Relaxed structures: Hf6C

One point defect at a time was put into Hf6C: C vacancy; Hf vacancy. The perfect cell has 28 atoms. Its lattice was held, and the atoms relaxed.

A neutral C vacancy in Hf6C (P-31m), 28-atom cell, relaxed in r2SCAN:
{"group": "C2/m", "cell": {"a": 11.811, "b": 9.695, "c": 11.195, "beta": 118.29}, "sites": [["C", "2c", 0, 0, 0.5], ["C", "4i", 0.0005, 0.5, 0.7511], ["Hf", "4i", 0.1253, 0, 0.3974], ["Hf", "4i", 0.1278, 0.5, 0.1501], ["Hf", "4i", 0.1286, 0.5, 0.6515], ["Hf", "4i", 0.1287, 0, 0.9008], ["Hf", "8j", 0.127, 0.164, 0.1453], ["Hf", "8j", 0.1271, 0.335, 0.8957], ["Hf", "8j", 0.128, 0.3375, 0.3959], ["Hf", "8j", 0.1285, 0.1634, 0.6462]]}

A neutral C vacancy in Hf6C (P-31m), 28-atom cell, relaxed in PBEsol:
{"group": "C2/m", "cell": {"a": 11.703, "b": 9.593, "c": 11.077, "beta": 118.25}, "sites": [["C", "2c", 0, 0, 0.5], ["C", "4i", 0.0008, 0.5, 0.7516], ["Hf", "4i", 0.1255, 0, 0.3971], ["Hf", "4i", 0.1277, 0, 0.9005], ["Hf", "4i", 0.1278, 0.5, 0.1492], ["Hf", "4i", 0.1285, 0.5, 0.651], ["Hf", "8j", 0.1263, 0.1636, 0.1447], ["Hf", "8j", 0.1275, 0.3347, 0.8963], ["Hf", "8j", 0.1278, 0.3369, 0.3954], ["Hf", "8j", 0.1285, 0.1638, 0.6469]]}

A neutral Hf vacancy in Hf6C (P-31m), 28-atom cell, relaxed in r2SCAN:
27
Lattice="-2.7988 4.8476 -5.2002 5.5976 0 -5.2002 0 -9.6952 -5.2002" pbc="T T T"
Hf 3.678 -6.41 -11.665
Hf 0.94 -4.845 -11.74
Hf 3.692 -3.287 -11.66
Hf 0.918 -1.597 -11.72
C 2.691 -4.847 -10.363
C 0.026 0.008 -10.414
Hf 4.681 -8.151 -9.083
Hf 1.905 -6.505 -9.089
Hf 4.616 -4.879 -9.135
Hf 1.902 -3.203 -9.087
Hf -0.858 -1.571 -9.108
Hf 1.843 0.033 -9.104
Hf 1.884 3.308 -9.083
Hf 3.74 0.005 -6.585
Hf 0.92 -8.121 -6.488
Hf 3.715 -3.263 -6.528
Hf 0.937 -1.58 -6.529
Hf -1.813 -0.003 -6.53
Hf 0.924 1.592 -6.53
Hf -1.887 3.272 -6.495
Hf 0.971 -4.86 -6.449
C 0.016 -0.007 -5.21
C 5.54 0.003 -5.233
Hf 1.901 -3.256 -3.883
Hf -0.898 -1.587 -3.886
Hf -0.854 1.582 -3.905
Hf 1.817 0 -3.83

A neutral Hf vacancy in Hf6C (P-31m), 28-atom cell, relaxed in PBEsol:
27
Lattice="-2.7692 4.7964 -5.1547 5.5384 0 -5.1547 0 -9.5928 -5.1547" pbc="T T T"
Hf 3.645 -6.35 -11.571
Hf 0.926 -4.796 -11.63
Hf 3.654 -3.24 -11.564
Hf 0.909 -1.583 -11.621
C 2.677 -4.796 -10.279
Hf 4.575 -4.825 -9.05
Hf 4.635 -8.058 -9.001
Hf 1.887 -6.435 -9.008
Hf 1.883 -3.17 -9.006
Hf -0.859 -1.566 -9.027
Hf 1.825 0.029 -9.024
Hf 1.866 3.261 -8.999
Hf 3.675 -3.224 -6.474
Hf 0.925 -1.566 -6.469
Hf -1.801 -0.001 -6.476
Hf 3.695 0.007 -6.524
Hf 0.918 1.579 -6.471
Hf 0.908 -8.028 -6.431
Hf 0.955 -4.809 -6.414
Hf -1.868 3.227 -6.436
C 2.789 -4.791 -5.17
C 0.013 -0.002 -5.162
C 5.491 -0.001 -5.184
Hf -0.851 1.581 -3.865
Hf 1.876 -3.22 -3.847
Hf -0.888 -1.574 -3.848
Hf 1.804 -0.002 -3.798
